Relaxed structures from a DFT study of the aqueous cleavage of the Ge-O bond of GeCl(OH)2-OGeH3 (a cluster model of GeO2) by H2O2 (keeping its O-O bond); 3 further explicit waters

They can include metastable forms and fragments. Learned potentials proposed many of the starting structures.

The reactants' complex (1 Cl, 2 Ge, 13 H and 8 O atoms, singlet), relaxed in B3LYP-D4 in a continuum of water:
24
pbc="F F F"
O 0.342 1.118 -1.049
Ge -0.316 -0.495 -1.378
O 0.793 -1.794 -0.947
Cl -0.753 -0.696 -3.497
O -1.82 -0.655 -0.484
Ge -3.536 -0.13 -0.907
O 0.847 0.594 2.241
O 0.366 1.792 1.602
O -1.314 -0.946 2.202
O 2.984 1.101 -1.411
O 2.67 -0.676 0.652
H 1.317 1.184 -1.273
H 1.522 -1.466 -0.353
H -4.228 -0.13 0.459
H -4.082 -1.19 -1.871
H -3.43 1.26 -1.546
H -1.571 -0.873 1.252
H 0.36 1.55 0.638
H 3.086 0.492 -0.642
H -2.06 -0.57 2.695
H 3.422 1.925 -1.147
H 0.027 0.015 2.287
H 2.075 -0.215 1.297
H 3.298 -1.194 1.178

The products' complex (1 Cl, 2 Ge, 13 H and 8 O atoms, singlet), relaxed in B3LYP-D4 in a continuum of water:
24
pbc="F F F"
O 2.135 -0.508 2.003
Ge 2.141 1.023 1.148
O 0.626 1.919 1.083
Cl 3.536 2.297 2.194
O -1.034 0.629 -0.559
Ge -2.108 1.628 -1.665
O 3.107 -0.485 -0.906
O 2.729 0.87 -0.572
O 0.634 -1.272 -1.514
O 0.339 -2.227 1.082
O -2.158 -0.957 1.381
H 1.44 -1.154 1.659
H -0.015 1.477 0.452
H -2.962 2.539 -0.771
H -1.098 2.399 -2.52
H -2.96 0.645 -2.482
H -0.549 -1.855 1.276
H 2.234 -0.853 -1.225
H 0.003 -0.537 -1.29
H 0.363 -1.62 -2.377
H -2.346 -0.489 2.21
H 0.444 -2.089 0.115
H -2.961 -1.467 1.189
H -1.542 0.084 0.09

An intermediate (1 Cl, 2 Ge, 13 H and 8 O atoms, singlet), relaxed in B3LYP-D4 in a continuum of water:
24
pbc="F F F"
O -2.729 -0.844 -0.817
Ge -1.229 -0.531 0.123
O -0.257 -1.853 0.884
Cl -2.535 -0.396 2.152
O -0.651 1.151 0.283
Ge -1.624 2.639 0.725
O -0.177 -0.879 -1.45
O -0.512 0.056 -2.497
O 2.327 -0.59 -1.143
O 1.987 1.662 0.001
O 2.44 -2.274 0.79
H 1.322 -0.74 -1.338
H -0.598 -2.035 1.775
H -3.071 2.407 0.273
H -1.497 2.845 2.24
H -0.923 3.748 -0.073
H 1.456 -2.223 0.885
H -1.106 -0.472 -3.06
H 2.522 -1.277 -0.41
H -3.505 -0.771 -0.239
H 2.384 1.726 0.884
H 2.326 0.33 -0.678
H 2.632 -3.189 0.534
H 1.016 1.51 0.157

An intermediate (1 Cl, 2 Ge, 13 H and 8 O atoms, singlet), relaxed in B3LYP-D4 in a continuum of water:
24
pbc="F F F"
O -0.374 -1.686 1.464
Ge 0.188 -1.601 -0.238
O 1.568 -2.584 -0.822
Cl -1.415 -3.138 -0.974
O 1.491 -0.308 0.357
Ge 2.922 0.385 -0.633
O -0.042 0.858 -1.588
O -0.652 -0.436 -1.414
O 0.559 1.441 1.988
O -3.214 0.256 -0.447
O -1.468 2.172 0.349
H -1.139 -2.278 1.538
H 1.257 -3.357 -1.321
H 4.157 -0.221 0.044
H 2.793 1.896 -0.439
H 2.707 -0.101 -2.062
H -0.506 1.413 -0.907
H -2.415 -0.136 -0.86
H 0.229 1.028 2.801
H 1.123 0.37 1.034
H -2.25 1.584 0.204
H -3.501 -0.396 0.21
H -0.245 1.758 1.505
H -1.774 3.081 0.21

An intermediate (1 Cl, 2 Ge, 13 H and 8 O atoms, singlet), relaxed in B3LYP-D4 in a continuum of water:
24
pbc="F F F"
O -0.877 -0.264 1.433
Ge 0.48 1.072 0.828
O -0.702 2.288 1.403
Cl 2.1 2.694 0.336
O 0.351 0.463 -0.839
Ge 0.22 1.432 -2.389
O 1.59 -2.528 1.92
O 0.28 -2.681 1.337
O -2.889 -0.247 -0.26
O 1.595 0.195 1.939
O 0.757 -2.204 -1.211
H -0.524 -1.198 1.448
H -0.363 3.186 1.258
H 1.638 1.588 -2.954
H -0.436 2.774 -2.041
H -0.67 0.542 -3.268
H 0.463 -2.631 0.347
H 1.684 -1.54 1.973
H -2.542 0.146 -1.078
H -1.678 -0.265 0.821
H 2.477 0.602 1.938
H -3.618 0.337 0.004
H 0.072 -2.532 -1.813
H 0.592 -1.231 -1.131

A reactant or product on its own (1 Cl, 1 Ge, 3 H and 4 O atoms, singlet), relaxed in B3LYP-D4 in a continuum of water:
9
pbc="F F F"
O 1.135 -0.689 -1.661
O 0.933 0.516 -0.882
Ge -0.255 0.148 0.441
O -0.406 1.61 1.405
O 0.348 -1.053 1.578
Cl -2.102 -0.485 -0.483
H 0.693 -0.463 -2.501
H -0.79 2.357 0.914
H 0.443 -1.94 1.19
